Relaxed structures from a DFT study of these cases:
- an O vacancy near the interface of amorphous HfO2 on amorphous In2O3
- an O vacancy with added 2 F near the interface of amorphous HfO2 on amorphous In2O3

They can include metastable forms and reference structures, such as a clean host or a free molecule. Learned potentials proposed many of the starting structures, and made any amorphous part.

A periodic cell (F2Hf40In52O157), relaxed in r2SCAN:
251
Lattice="11 0 0 0 11 0 0 0 26.2338" pbc="T T T"
O 10.892 9.496 0.015
Hf 7.721 8.152 0.215
O 5.848 9.483 0.247
Hf 5.542 5.513 0.319
O 9.528 7.165 0.277
O 10.99 4.582 0.4
O 3.865 6.491 0.541
In 9.844 0.239 0.628
O 1.072 0.842 0.564
In 1.79 5.719 0.613
O 7.737 0.872 0.74
O 2.718 3.697 0.992
O 2.803 9.684 1.117
In 5.731 0.36 1.381
In 0.762 2.922 1.41
In 4.34 8.319 1.45
O 3.78 1.286 1.586
O 6.481 7.226 1.658
O 8.66 9.348 1.674
O 9.904 1.997 1.876
In 10.702 8.342 1.915
In 7.928 2.874 2.036
O 5.558 4.633 2.094
O 1.489 7.276 2.105
In 2.122 0.16 2.446
O 6.091 2.038 2.628
In 4.174 3.087 2.692
O 0.999 4.777 2.888
O 8.237 4.729 3.034
O 0.185 10.208 3.071
O 5.612 10.159 3.197
O 1.37 1.967 3.283
In 7.471 9.16 3.334
O 4.24 7.502 3.419
In 6.479 5.94 3.456
In 10.136 5.353 3.626
In 2.342 6.453 3.806
O 9.988 7.472 3.753
In 10.282 1.424 3.895
O 8.237 1.978 4.075
O 3.479 4.518 4.175
In 6.322 0.943 4.55
O 7.131 7.571 4.523
O 2.669 10.554 4.482
O 4.332 1.999 4.633
O 10.403 3.421 4.729
In 1.545 3.622 4.661
In 4.216 9.043 4.873
O 7.864 10.418 4.938
In 0.78 9.603 5.047
O 2.218 8.054 5.303
O 6.397 4.994 5.411
In 8.285 3.569 5.493
O 1.23 5.597 5.568
O 10.688 0.474 5.683
O 9.208 5.487 5.683
In 8.925 7.517 5.679
In 4.775 3.705 5.811
In 3.179 0.876 6.106
O 5.083 10.681 6.147
O 6.671 2.371 6.205
O 1.811 2.563 6.426
O 10.336 8.901 6.469
O 4.598 7.897 6.659
In 8.961 10.569 6.654
In 2.595 6.717 7.003
In 10.717 4.952 7.055
In 5.996 6.315 7.144
O 4.15 5.183 7.22
O 7.538 7.879 7.212
O 9.593 3.097 7.399
In 0.306 1.586 7.518
O 4.184 2.322 7.467
O 1.869 10.896 7.546
In 5.971 1.334 7.85
In 5.719 9.297 7.883
O 1.54 5.021 8.141
O 7.389 10.754 8.09
O 10.053 6.526 8.3
O 10.101 0.093 8.382
In 2.941 3.598 8.545
O 7.246 5.157 8.6
O 1.681 7.69 8.588
In 0.298 9.222 8.552
O 4.709 10.891 8.997
In 8.217 7.162 9.131
O 5.92 7.639 9.168
O 1.462 2.163 9.333
In 8.631 3.471 9.309
In 2.641 0.318 9.534
O 6.598 2.397 9.562
In 0.674 6.08 9.724
O 9.5 8.85 9.722
O 10.391 4.375 9.894
In 8.632 10.807 9.999
O 3.994 4.322 10.145
In 5.991 4.514 10.195
O 1.276 9.981 10.333
O 9.299 1.815 10.615
In 5.621 0.824 10.824
O 6.694 10.012 10.909
In 0.326 2.957 11.046
O 3.661 1.343 11.079
In 5.647 8.015 11.223
O 7.786 4.276 11.284
O 7.843 7.296 11.254
O 3.526 7.492 11.345
O 1.601 4.801 11.505
O 0.38 7.179 11.45
O 5.673 5.898 11.8
In 1.907 8.641 11.819
In 9.605 8.268 11.863
In 3.592 5.412 11.986
O 9.061 10.328 12.082
In 8.284 2.618 12.416
O 6.696 1.257 12.519
O 0.951 1.75 12.699
F 2.392 10.565 12.716
O 10.182 3.726 12.845
In 7.611 5.81 12.828
In 3.096 2.05 12.929
In 0.186 5.545 12.988
O 4.38 3.64 13.114
In 10.615 0.055 13.228
O 5.674 8.842 13.242
In 7.201 10.315 13.228
O 0.17 9.034 13.307
O 9.438 6.773 13.446
F 2.997 8.452 13.822
O 9.277 1.584 13.987
O 7.23 3.701 14.173
O 3.95 5.969 14.202
O 1.499 4.072 14.268
O 3.703 1.026 14.612
Hf 0.137 2.687 14.584
O 6.479 6.294 14.584
O 8.705 9.275 14.694
Hf 5.302 4.331 14.798
O 0.757 6.519 14.773
Hf 4.763 7.894 14.815
In 2.326 10.4 14.82
O 6.919 0.38 15.146
O 0.564 0.574 15.071
Hf 10.45 8.094 15.132
Hf 2.379 5.535 15.548
Hf 7.959 2.25 15.576
O 9.687 3.651 15.639
O 1.227 8.888 15.732
O 3.568 3.87 15.947
O 6.278 8.484 15.983
O 3.957 9.726 15.983
Hf 4.965 0.621 16.185
O 5.916 2.621 16.214
O 9.24 6.516 16.271
O 3.389 7.168 16.38
Hf 7.228 6.845 16.524
Hf 8.094 10.091 16.491
O 9.149 0.866 16.559
O 0.897 2.453 16.596
O 5.761 5.35 16.708
O 10.073 9.416 16.901
Hf 9.428 4.721 17.3
Hf 0.101 0.759 17.371
O 1.718 5.057 17.396
Hf 2.293 8.521 17.388
O 8.059 3.224 17.462
O 6.281 10.746 17.499
O 3.686 1.159 17.617
Hf 2.578 3.121 17.652
O 7.916 8.366 17.819
O 1.549 10.423 17.875
Hf 6.264 3.977 18.001
O 0.681 7.499 18.13
O 7.691 5.602 18.272
O 4.419 3.439 18.549
O 10.62 4.444 18.814
Hf 9.94 8.627 18.82
O 8.504 10.402 18.814
O 1.525 1.677 18.947
O 10.115 1.546 19.029
Hf 6.598 9.678 19.131
O 3.204 9.043 19.188
Hf 2.949 0.155 19.366
Hf 1.227 5.827 19.384
O 5.867 7.831 19.368
O 2.153 3.894 19.644
O 3.166 6.275 19.583
O 9.1 7.183 19.918
O 4.986 10.709 19.921
Hf 0.267 2.918 20.133
O 6.154 4.464 20.085
Hf 7.172 6.399 20.23
O 10.515 9.895 20.262
Hf 8.969 0.596 20.426
Hf 4.115 3.664 20.524
Hf 4.053 7.675 20.516
O 7.226 1.79 20.592
O 0.542 7.419 20.66
O 3.693 1.699 20.781
O 7.213 10.229 21.058
O 0.314 4.908 21.193
O 1.954 10.742 21.207
O 9.609 2.476 21.337
O 8.454 5.125 21.302
Hf 5.648 0.767 21.541
O 5.505 6.654 21.521
Hf 0.874 9.094 21.74
Hf 7.469 3.478 21.831
Hf 9.928 6.524 21.845
O 1.115 2.459 21.995
O 3.223 4.714 21.983
O 7.825 7.586 21.994
O 2.815 8.053 22.057
O 5.396 2.843 22.153
O 9.346 0.113 22.377
O 10.035 8.517 22.648
O 4.277 10.917 22.729
Hf 2.495 1.054 22.82
Hf 8.069 9.55 22.884
Hf 1.343 4.437 23.026
O 6.486 4.772 23.203
O 0.658 6.447 23.226
Hf 10.255 1.772 23.283
Hf 6.527 6.791 23.393
O 6.804 0.31 23.509
O 8.234 2.762 23.508
Hf 4.463 4.392 23.617
O 6.184 8.821 23.641
O 0.835 0.58 23.817
O 3.014 2.815 23.815
O 1.178 9.023 23.828
O 9.208 6.278 23.901
O 10.774 3.643 24.003
O 4.601 6.424 24.002
Hf 2.65 7.3 24.024
O 2.526 5.223 24.502
Hf 5.049 10.296 24.538
Hf 10.489 7.864 24.695
O 8.598 9.012 24.803
O 3.157 0.425 24.867
O 3.545 8.91 24.915
O 9.381 1.106 25.015
Hf 7.454 1.759 25.099
In 9.409 4.732 25.314
O 6.909 6.551 25.441
O 4.987 3.889 25.519
O 5.501 1.134 25.571
O 1.294 7.366 25.616
Hf 1.802 10.084 25.561
In 3.55 2.246 25.875
O 7.862 3.577 26.175

A periodic cell (F2Hf40In52O157), relaxed in r2SCAN:
251
Lattice="11 0 0 0 11 0 0 0 26.2338" pbc="T T T"
O 10.897 9.505 0.023
Hf 7.732 8.156 0.205
Hf 5.596 5.49 0.331
O 9.541 7.162 0.272
O 5.86 9.481 0.26
O 0.011 4.601 0.415
O 3.916 6.469 0.544
In 9.854 0.25 0.63
O 1.081 0.842 0.583
In 1.831 5.722 0.556
O 7.743 0.894 0.753
O 2.734 3.696 1.004
O 2.814 9.671 1.132
In 5.74 0.354 1.39
In 0.776 2.934 1.427
In 4.356 8.305 1.436
O 3.79 1.279 1.596
O 6.525 7.206 1.663
O 8.672 9.352 1.67
O 9.919 2.007 1.886
In 10.718 8.328 1.902
In 7.933 2.861 2.046
O 5.586 4.614 2.111
O 1.499 7.241 2.089
In 2.132 0.154 2.452
O 6.098 2.025 2.65
In 4.187 3.076 2.699
O 1.007 4.75 2.911
O 8.242 4.695 3.098
O 0.199 10.19 3.07
O 5.624 10.147 3.209
O 1.381 1.954 3.3
In 7.487 9.148 3.326
O 4.262 7.482 3.409
In 6.478 5.94 3.468
In 10.153 5.346 3.634
O 10 7.465 3.75
In 2.358 6.429 3.788
In 10.299 1.416 3.903
O 8.254 1.947 4.079
O 3.494 4.506 4.183
O 7.137 7.57 4.53
O 2.677 10.538 4.495
In 6.331 0.922 4.557
O 4.332 1.983 4.643
In 1.562 3.604 4.674
O 10.418 3.409 4.76
In 4.231 9.028 4.86
O 7.873 10.394 4.946
In 0.784 9.573 5.034
O 2.229 8.031 5.285
O 6.395 4.996 5.422
In 8.281 3.572 5.458
O 1.241 5.584 5.568
O 10.71 0.455 5.686
O 9.213 5.482 5.685
In 8.932 7.51 5.677
In 4.788 3.69 5.813
In 3.19 0.853 6.117
O 6.68 2.369 6.198
O 5.094 10.666 6.156
O 1.825 2.549 6.45
O 10.351 8.881 6.473
O 4.597 7.886 6.651
In 8.981 10.553 6.651
In 10.726 4.914 7.032
In 2.595 6.714 6.995
O 4.15 5.166 7.233
In 5.992 6.305 7.152
O 7.544 7.87 7.216
O 9.602 3.064 7.393
In 0.309 1.571 7.521
O 4.199 2.305 7.466
O 1.867 10.867 7.572
In 5.993 1.331 7.846
In 5.729 9.281 7.884
O 1.551 5.016 8.128
O 7.396 10.742 8.079
O 10.058 6.476 8.293
O 10.115 0.076 8.388
In 2.948 3.593 8.519
O 7.255 5.124 8.589
O 1.692 7.686 8.601
In 0.328 9.228 8.562
O 4.695 10.897 8.978
In 8.235 7.136 9.107
O 5.889 7.595 9.148
In 8.655 3.445 9.298
O 1.501 2.137 9.351
In 2.644 0.302 9.544
O 6.592 2.356 9.585
In 0.665 6.043 9.707
O 9.527 8.831 9.699
O 10.436 4.308 9.871
In 8.615 10.775 9.984
O 4 4.201 10.176
In 5.995 4.472 10.169
O 1.295 9.994 10.418
O 9.299 1.774 10.6
In 5.576 0.727 10.811
O 6.674 9.927 10.835
In 0.349 2.888 11.055
O 7.881 7.274 11.212
In 5.662 7.981 11.215
O 3.597 1.026 11.289
O 7.81 4.252 11.256
O 0.39 7.146 11.422
O 3.523 7.495 11.437
O 1.621 4.762 11.513
O 5.691 5.873 11.754
In 9.636 8.266 11.832
In 1.878 8.612 11.842
In 3.604 5.419 11.965
O 9.022 10.288 12.059
In 8.215 2.554 12.366
O 6.68 1.147 12.455
In 7.684 5.801 12.742
O 0.995 1.646 12.759
O 10.207 3.676 12.759
In 3.108 2.111 12.984
In 0.208 5.521 12.967
O 4.291 3.742 13.136
O 5.71 8.758 13.238
O 0.23 9.089 13.238
In 7.185 10.255 13.229
In 10.519 0.037 13.272
O 9.501 6.789 13.417
F 3.04 9.211 13.619
O 9.209 1.552 13.937
O 7.011 3.401 14.047
O 4.03 6.154 14.226
O 1.427 4.085 14.343
O 3.807 0.919 14.52
Hf 10.986 2.759 14.573
O 6.801 5.992 14.586
O 0.871 6.598 14.658
O 8.739 9.272 14.658
Hf 5.374 4.39 14.786
Hf 4.588 8.139 14.867
O 6.899 0.335 15.135
O 0.355 0.651 15.142
Hf 10.466 8.067 15.133
In 2.221 10.687 15.132
O 9.363 3.803 15.25
Hf 7.902 2.243 15.537
Hf 2.43 5.587 15.525
O 1.243 8.933 15.676
O 3.618 3.96 15.918
O 6.219 8.331 15.9
O 3.917 9.787 16.077
Hf 5.022 0.659 16.232
F 2.076 1.781 16.273
O 5.931 2.612 16.293
O 9.38 6.474 16.289
O 3.321 7.25 16.392
Hf 7.309 6.762 16.483
Hf 8.125 10.081 16.48
O 9.1 0.86 16.58
O 5.789 5.341 16.695
O 0.054 2.937 16.754
O 10.056 9.329 16.862
Hf 9.653 4.538 17.134
Hf 0.084 0.979 17.352
O 8.134 3.249 17.404
O 1.72 5.087 17.366
Hf 2.225 8.583 17.421
O 6.297 10.672 17.47
Hf 2.649 3.227 17.645
O 3.929 1.164 17.805
O 7.89 8.354 17.772
O 1.565 10.542 17.768
Hf 6.341 4.001 18.014
O 0.669 7.53 18.15
O 7.69 5.618 18.275
O 4.412 3.599 18.525
O 1.53 1.793 18.836
Hf 9.909 8.633 18.804
O 8.52 10.383 18.813
O 10.607 4.524 18.898
O 10.127 1.552 19.081
Hf 6.609 9.666 19.137
O 3.133 9.098 19.202
Hf 2.966 0.207 19.346
Hf 1.209 5.861 19.411
O 5.864 7.841 19.365
O 3.154 6.336 19.579
O 2.163 3.948 19.672
O 9.082 7.223 19.939
O 4.986 10.644 19.972
Hf 0.263 2.976 20.141
O 6.184 4.443 20.1
Hf 7.186 6.397 20.202
O 10.525 9.895 20.251
Hf 8.978 0.592 20.444
Hf 4.123 3.699 20.529
Hf 4.061 7.723 20.503
O 7.23 1.795 20.589
O 3.72 1.729 20.742
O 0.543 7.423 20.684
O 7.241 10.243 21.062
O 0.318 4.929 21.248
O 1.936 10.802 21.212
O 8.452 5.149 21.319
O 9.6 2.501 21.354
Hf 5.657 0.773 21.543
O 5.501 6.659 21.5
Hf 0.877 9.127 21.727
Hf 7.477 3.491 21.831
Hf 9.927 6.543 21.859
O 1.119 2.489 22.002
O 3.229 4.725 22.002
O 7.824 7.61 22.013
O 2.823 8.095 22.049
O 5.398 2.853 22.166
O 9.364 0.124 22.388
O 10.045 8.536 22.652
O 4.274 10.956 22.742
Hf 2.479 1.072 22.835
Hf 8.078 9.558 22.891
Hf 1.347 4.45 23.051
O 6.487 4.786 23.211
Hf 10.251 1.8 23.294
O 0.68 6.478 23.251
Hf 6.505 6.807 23.37
O 6.807 0.331 23.511
O 8.232 2.784 23.524
Hf 4.473 4.397 23.626
O 6.188 8.841 23.649
O 0.83 0.619 23.841
O 3.011 2.832 23.833
O 1.189 9.062 23.818
O 9.238 6.294 23.911
O 10.778 3.661 24.028
O 4.585 6.439 23.971
Hf 2.656 7.325 24.002
O 2.525 5.245 24.538
Hf 5.051 10.314 24.536
Hf 10.508 7.884 24.69
O 8.616 9.031 24.811
O 3.155 0.429 24.884
O 3.561 8.919 24.916
O 9.374 1.126 25.027
Hf 7.453 1.781 25.105
In 9.42 4.762 25.338
O 6.908 6.568 25.425
O 5.001 3.887 25.526
O 5.506 1.137 25.585
O 1.326 7.425 25.622
Hf 1.813 10.075 25.576
In 3.554 2.247 25.884
O 7.855 3.613 26.198

A periodic cell (F2Hf40In52O157, charge +2), relaxed in r2SCAN:
251
Lattice="11 0 0 0 11 0 0 0 26.2338" pbc="T T T"
O 10.896 9.463 0.01
Hf 7.729 8.124 0.197
O 5.859 9.453 0.249
Hf 5.603 5.448 0.327
O 9.537 7.134 0.274
O 0.007 4.546 0.412
In 1.856 5.635 0.479
O 3.918 6.425 0.539
In 9.831 0.2 0.623
O 1.076 0.793 0.574
O 7.736 0.866 0.741
O 2.721 3.645 0.997
O 2.767 9.585 1.151
In 5.744 0.323 1.383
In 0.763 2.859 1.383
In 4.376 8.272 1.412
O 3.786 1.234 1.586
O 6.515 7.181 1.654
O 8.667 9.334 1.657
O 9.906 1.958 1.882
In 10.7 8.302 1.887
In 7.929 2.843 2.041
O 5.582 4.574 2.108
O 1.449 7.112 2.065
In 2.13 0.115 2.451
O 6.103 1.986 2.651
In 4.186 3.034 2.693
O 0.982 4.764 2.919
O 8.222 4.679 3.099
O 0.206 10.145 3.061
O 5.61 10.116 3.201
O 1.375 1.942 3.274
In 7.478 9.133 3.313
O 4.261 7.455 3.395
In 6.45 5.923 3.462
In 10.118 5.343 3.63
O 9.992 7.454 3.738
In 2.389 6.403 3.793
In 10.289 1.39 3.897
O 8.254 1.955 4.092
O 3.482 4.48 4.163
O 7.121 7.556 4.517
O 2.67 10.518 4.492
In 6.327 0.904 4.563
O 4.326 1.969 4.639
O 10.422 3.402 4.728
In 1.564 3.58 4.663
In 4.236 9.013 4.847
O 7.881 10.383 4.925
In 0.779 9.549 5.038
O 2.231 8.006 5.267
O 6.393 4.98 5.418
In 8.263 3.578 5.467
O 1.262 5.554 5.574
O 10.701 0.432 5.678
O 9.23 5.479 5.698
In 8.908 7.506 5.655
In 4.783 3.67 5.816
In 3.182 0.838 6.111
O 5.094 10.654 6.143
O 6.67 2.358 6.201
O 1.815 2.535 6.429
O 10.341 8.852 6.481
O 4.598 7.871 6.647
In 8.969 10.534 6.649
In 10.753 4.907 7.03
In 2.614 6.687 6.982
In 5.995 6.29 7.149
O 4.151 5.151 7.22
O 7.551 7.844 7.218
O 9.611 3.087 7.403
In 0.304 1.564 7.515
O 4.183 2.286 7.471
O 1.865 10.871 7.563
In 5.98 1.312 7.846
In 5.719 9.278 7.874
O 7.395 10.729 8.081
O 1.542 4.992 8.155
O 10.098 0.078 8.38
O 10.047 6.391 8.39
In 2.952 3.57 8.548
O 1.641 7.654 8.544
O 7.244 5.144 8.606
In 0.324 9.247 8.556
O 4.717 10.867 8.992
In 8.196 7.15 9.149
O 5.914 7.624 9.167
O 1.45 2.152 9.335
In 8.616 3.459 9.295
In 2.654 0.308 9.537
O 6.604 2.381 9.555
O 9.513 8.817 9.701
In 0.748 6.058 9.76
O 10.365 4.401 9.922
In 8.636 10.786 9.988
O 3.989 4.319 10.144
In 5.984 4.497 10.199
O 1.302 9.959 10.337
O 9.314 1.819 10.602
In 5.631 0.801 10.812
O 6.705 9.992 10.902
In 0.321 2.932 11.042
O 3.676 1.341 11.06
In 5.642 8.005 11.223
O 7.779 4.269 11.278
O 7.841 7.292 11.265
O 3.507 7.473 11.33
O 1.596 4.781 11.49
O 0.391 7.17 11.46
O 5.667 5.893 11.799
In 9.613 8.26 11.851
In 1.903 8.64 11.854
In 3.593 5.389 11.996
O 9.071 10.323 12.062
In 8.277 2.609 12.407
O 6.699 1.239 12.509
O 0.963 1.752 12.705
F 2.401 10.57 12.727
O 10.18 3.721 12.81
In 7.607 5.796 12.832
In 3.116 2.014 12.917
In 0.187 5.54 12.988
O 4.366 3.63 13.113
In 10.612 0.048 13.229
O 5.655 8.841 13.23
In 7.203 10.298 13.222
O 0.165 9.03 13.303
O 9.44 6.762 13.445
F 2.978 8.446 13.831
O 9.286 1.587 13.977
O 7.226 3.694 14.159
O 3.949 5.966 14.2
O 1.462 4.109 14.271
O 3.708 1.022 14.618
Hf 0.136 2.678 14.585
O 6.477 6.29 14.58
O 8.689 9.272 14.671
Hf 5.299 4.323 14.799
O 0.774 6.55 14.759
Hf 4.762 7.893 14.811
In 2.325 10.405 14.839
O 6.922 0.378 15.138
O 0.563 0.565 15.07
Hf 10.408 8.071 15.117
Hf 7.958 2.248 15.569
O 9.684 3.652 15.62
Hf 2.381 5.537 15.554
O 1.203 8.87 15.737
O 3.556 3.864 15.934
O 6.276 8.48 15.976
O 3.95 9.718 15.989
Hf 4.97 0.62 16.188
O 5.916 2.618 16.207
O 9.236 6.506 16.255
O 3.384 7.173 16.376
O 9.158 0.858 16.546
Hf 7.222 6.837 16.521
Hf 8.09 10.094 16.481
O 0.896 2.455 16.586
O 5.757 5.341 16.703
O 10.073 9.376 16.871
Hf 9.431 4.712 17.296
Hf 0.103 0.77 17.373
O 1.718 5.055 17.396
Hf 2.307 8.513 17.41
O 8.065 3.215 17.452
O 6.291 10.742 17.494
O 3.692 1.161 17.619
Hf 2.581 3.118 17.652
O 7.924 8.362 17.803
O 1.556 10.421 17.837
Hf 6.269 3.969 17.999
O 0.69 7.499 18.14
O 7.697 5.595 18.262
O 4.418 3.448 18.541
O 10.622 4.439 18.813
Hf 9.945 8.614 18.817
O 8.522 10.392 18.801
O 1.524 1.669 18.939
O 10.113 1.546 19.028
Hf 6.61 9.671 19.128
O 3.204 9.046 19.188
Hf 2.959 0.157 19.363
Hf 1.231 5.818 19.386
O 5.88 7.824 19.354
O 2.155 3.885 19.645
O 3.169 6.275 19.572
O 9.106 7.176 19.913
O 4.994 10.694 19.917
Hf 0.265 2.912 20.135
O 6.163 4.451 20.08
Hf 7.181 6.385 20.223
O 10.528 9.884 20.251
Hf 8.973 0.587 20.425
Hf 4.121 3.66 20.519
Hf 4.066 7.67 20.504
O 7.232 1.779 20.593
O 0.548 7.403 20.666
O 3.707 1.692 20.765
O 7.226 10.219 21.052
O 0.316 4.893 21.201
O 1.958 10.741 21.201
O 9.611 2.465 21.343
O 8.461 5.113 21.295
Hf 5.651 0.761 21.534
O 5.511 6.641 21.502
Hf 0.878 9.09 21.731
Hf 7.48 3.468 21.831
Hf 9.934 6.51 21.843
O 1.119 2.447 21.995
O 3.226 4.702 21.988
O 7.832 7.569 21.996
O 2.827 8.058 22.041
O 5.399 2.835 22.152
O 9.356 0.1 22.375
O 10.044 8.503 22.644
O 4.282 10.913 22.731
Hf 2.491 1.037 22.822
Hf 8.079 9.537 22.879
Hf 1.351 4.413 23.021
O 6.492 4.762 23.201
O 0.692 6.439 23.219
Hf 10.258 1.759 23.288
Hf 6.512 6.783 23.377
O 6.813 0.302 23.512
O 8.243 2.764 23.52
Hf 4.478 4.367 23.61
O 6.19 8.812 23.637
O 0.837 0.569 23.823
O 3.02 2.795 23.817
O 1.19 9.014 23.82
O 9.248 6.257 23.903
O 10.791 3.627 24.018
O 4.587 6.408 23.96
Hf 2.663 7.295 23.99
O 2.524 5.204 24.524
Hf 5.056 10.284 24.527
Hf 10.498 7.85 24.683
O 8.612 8.993 24.799
O 3.158 0.392 24.879
O 3.557 8.883 24.924
O 9.38 1.097 25.023
Hf 7.454 1.748 25.095
In 9.417 4.711 25.318
O 6.912 6.533 25.421
O 4.996 3.857 25.513
O 5.505 1.108 25.576
O 1.312 7.357 25.61
Hf 1.81 10.044 25.564
In 3.567 2.211 25.869
O 7.846 3.588 26.196

A periodic cell (F2Hf40In52O157), relaxed in r2SCAN:
251
Lattice="11 0 0 0 11 0 0 0 26.2338" pbc="T T T"
O 10.888 9.494 0.012
Hf 7.719 8.148 0.213
O 5.842 9.481 0.241
Hf 5.534 5.516 0.313
O 9.524 7.163 0.273
O 10.982 4.58 0.398
O 3.856 6.49 0.536
In 9.836 0.236 0.621
O 1.067 0.84 0.555
In 1.781 5.718 0.623
O 7.732 0.869 0.731
O 2.714 3.695 0.985
O 2.798 9.687 1.109
In 5.728 0.359 1.374
In 0.758 2.917 1.4
In 4.332 8.319 1.442
O 3.778 1.286 1.579
O 6.476 7.224 1.648
O 8.659 9.352 1.667
O 9.9 1.993 1.866
In 10.703 8.35 1.915
In 7.926 2.875 2.03
O 5.554 4.636 2.087
O 1.49 7.285 2.104
In 2.12 0.161 2.44
O 6.09 2.04 2.616
In 4.172 3.089 2.684
O 1.002 4.784 2.875
O 8.234 4.732 3.024
O 0.187 10.209 3.075
O 5.616 10.163 3.19
O 1.368 1.968 3.273
In 7.474 9.166 3.329
In 6.477 5.943 3.448
O 4.241 7.505 3.41
In 10.134 5.353 3.611
O 9.973 7.468 3.735
In 2.343 6.461 3.804
In 10.28 1.421 3.887
O 8.237 1.982 4.065
O 3.478 4.525 4.167
In 6.324 0.948 4.539
O 7.123 7.578 4.516
O 2.68 10.558 4.469
O 4.335 2.008 4.622
O 10.402 3.424 4.712
In 1.545 3.626 4.65
In 4.224 9.047 4.864
O 7.872 10.422 4.932
In 0.796 9.619 5.059
O 2.225 8.059 5.302
O 6.401 5 5.402
In 8.29 3.574 5.486
O 1.232 5.601 5.559
O 10.684 0.477 5.677
O 9.214 5.493 5.675
In 8.924 7.521 5.66
In 4.774 3.715 5.803
In 3.185 0.884 6.093
O 5.097 10.694 6.13
O 6.673 2.381 6.189
O 1.811 2.561 6.409
O 10.341 8.895 6.462
O 4.609 7.907 6.648
In 8.966 10.564 6.652
In 10.724 4.958 7.045
In 2.602 6.712 6.998
In 6.003 6.322 7.134
O 4.159 5.192 7.213
O 7.551 7.886 7.203
O 9.598 3.105 7.389
In 0.308 1.587 7.507
O 4.187 2.331 7.455
O 1.872 10.889 7.512
In 5.978 1.34 7.827
In 5.73 9.303 7.87
O 1.546 5.006 8.13
O 7.395 10.761 8.089
O 10.057 6.502 8.322
O 10.11 0.09 8.375
In 0.301 9.205 8.54
In 2.943 3.586 8.555
O 7.256 5.163 8.593
O 1.678 7.668 8.579
O 4.711 10.894 8.963
In 8.221 7.163 9.126
O 5.926 7.638 9.15
O 1.459 2.149 9.319
In 8.647 3.483 9.304
In 2.645 0.312 9.507
O 6.6 2.416 9.537
In 0.69 6.048 9.732
O 9.5 8.853 9.711
O 10.419 4.338 9.918
In 8.647 10.815 9.996
O 3.998 4.348 10.132
In 5.996 4.524 10.183
O 1.3 9.963 10.29
O 9.279 1.819 10.607
In 5.618 0.849 10.778
O 6.653 10.02 10.897
O 3.668 1.398 11.012
In 0.335 2.9 11.072
O 7.842 7.305 11.25
In 5.626 8.011 11.198
O 7.788 4.292 11.283
O 3.516 7.486 11.328
O 0.379 7.171 11.444
O 1.609 4.798 11.512
O 5.673 5.904 11.795
In 9.614 8.269 11.844
In 1.903 8.652 11.799
In 3.593 5.413 11.985
O 9.012 10.311 12.073
In 8.277 2.628 12.406
O 6.666 1.286 12.493
O 1.009 1.773 12.744
F 2.556 10.535 12.654
In 7.607 5.828 12.822
In 3.117 2.034 12.893
O 10.179 3.722 12.852
In 0.192 5.541 12.986
O 4.382 3.641 13.116
O 5.65 8.824 13.22
In 7.114 10.332 13.171
O 0.205 9.005 13.307
O 9.44 6.788 13.454
In 10.294 10.858 13.599
F 2.985 8.405 13.821
O 9.246 1.616 14.001
O 7.228 3.682 14.183
O 3.963 5.971 14.211
O 1.486 4.111 14.288
Hf 0.168 2.678 14.543
O 3.693 1.027 14.608
O 6.481 6.272 14.593
O 8.815 9.416 14.632
In 2.325 10.384 14.742
Hf 5.306 4.323 14.795
O 0.763 6.51 14.794
Hf 4.766 7.902 14.816
O 6.908 0.368 15.131
O 0.566 0.561 15.113
Hf 10.47 8.038 15.149
Hf 7.954 2.246 15.591
O 9.694 3.624 15.648
Hf 2.398 5.532 15.556
O 1.227 8.905 15.724
O 3.573 3.864 15.949
O 6.374 8.505 15.897
O 3.972 9.715 15.933
Hf 4.955 0.616 16.172
O 5.914 2.61 16.224
O 9.213 6.496 16.261
O 3.403 7.18 16.39
O 9.156 0.83 16.548
Hf 7.217 6.827 16.541
Hf 8.074 10.068 16.492
O 0.92 2.462 16.582
O 5.752 5.34 16.721
O 10.029 9.313 16.883
Hf 9.426 4.698 17.294
Hf 0.119 0.789 17.373
O 1.74 5.059 17.405
Hf 2.282 8.525 17.382
O 8.06 3.205 17.478
O 6.269 10.728 17.492
O 3.674 1.136 17.613
Hf 2.583 3.121 17.652
O 7.876 8.346 17.84
O 1.511 10.412 17.898
Hf 6.263 3.962 18.009
O 0.683 7.488 18.116
O 7.691 5.584 18.28
O 4.423 3.412 18.556
O 10.629 4.439 18.803
Hf 9.938 8.615 18.828
O 8.505 10.392 18.795
O 1.52 1.68 18.941
O 10.107 1.555 19.023
Hf 6.592 9.671 19.134
O 3.201 9.042 19.177
Hf 2.943 0.15 19.368
Hf 1.231 5.824 19.381
O 5.851 7.827 19.369
O 2.154 3.89 19.647
O 3.166 6.271 19.59
O 9.095 7.173 19.916
O 4.979 10.701 19.925
Hf 0.263 2.919 20.133
O 6.144 4.462 20.089
Hf 7.164 6.395 20.229
O 10.502 9.897 20.265
Hf 8.968 0.59 20.416
Hf 4.111 3.656 20.527
Hf 4.046 7.677 20.518
O 7.221 1.785 20.585
O 0.532 7.424 20.645
O 3.684 1.691 20.784
O 7.218 10.226 21.049
O 0.309 4.907 21.187
O 1.944 10.737 21.205
O 9.604 2.471 21.332
O 8.448 5.12 21.299
Hf 5.646 0.762 21.543
O 5.497 6.655 21.522
Hf 0.866 9.091 21.742
Hf 7.464 3.473 21.826
Hf 9.923 6.519 21.842
O 1.111 2.457 21.992
O 3.22 4.712 21.982
O 7.82 7.582 21.99
O 2.804 8.052 22.057
O 5.392 2.834 22.153
O 9.34 0.113 22.371
O 10.029 8.512 22.645
O 4.271 10.91 22.725
Hf 2.493 1.051 22.816
Hf 8.067 9.547 22.88
Hf 1.339 4.434 23.024
O 6.479 4.77 23.196
O 0.656 6.445 23.216
Hf 10.251 1.769 23.278
Hf 6.521 6.789 23.391
O 6.798 0.308 23.498
O 8.231 2.76 23.503
Hf 4.458 4.391 23.617
O 6.179 8.82 23.634
O 0.831 0.575 23.811
O 3.009 2.812 23.812
O 1.17 9.018 23.829
O 9.205 6.274 23.896
O 10.77 3.64 23.999
O 4.598 6.422 24.005
Hf 2.643 7.296 24.025
O 2.522 5.219 24.498
Hf 5.044 10.291 24.534
Hf 10.483 7.861 24.695
O 8.593 9.01 24.799
O 3.154 0.424 24.861
O 3.539 8.908 24.912
O 9.375 1.101 25.008
Hf 7.449 1.758 25.094
In 9.405 4.728 25.309
O 6.907 6.548 25.435
O 4.984 3.887 25.516
O 5.497 1.131 25.562
O 1.284 7.355 25.613
Hf 1.796 10.088 25.555
In 3.547 2.245 25.871
O 7.859 3.572 26.168
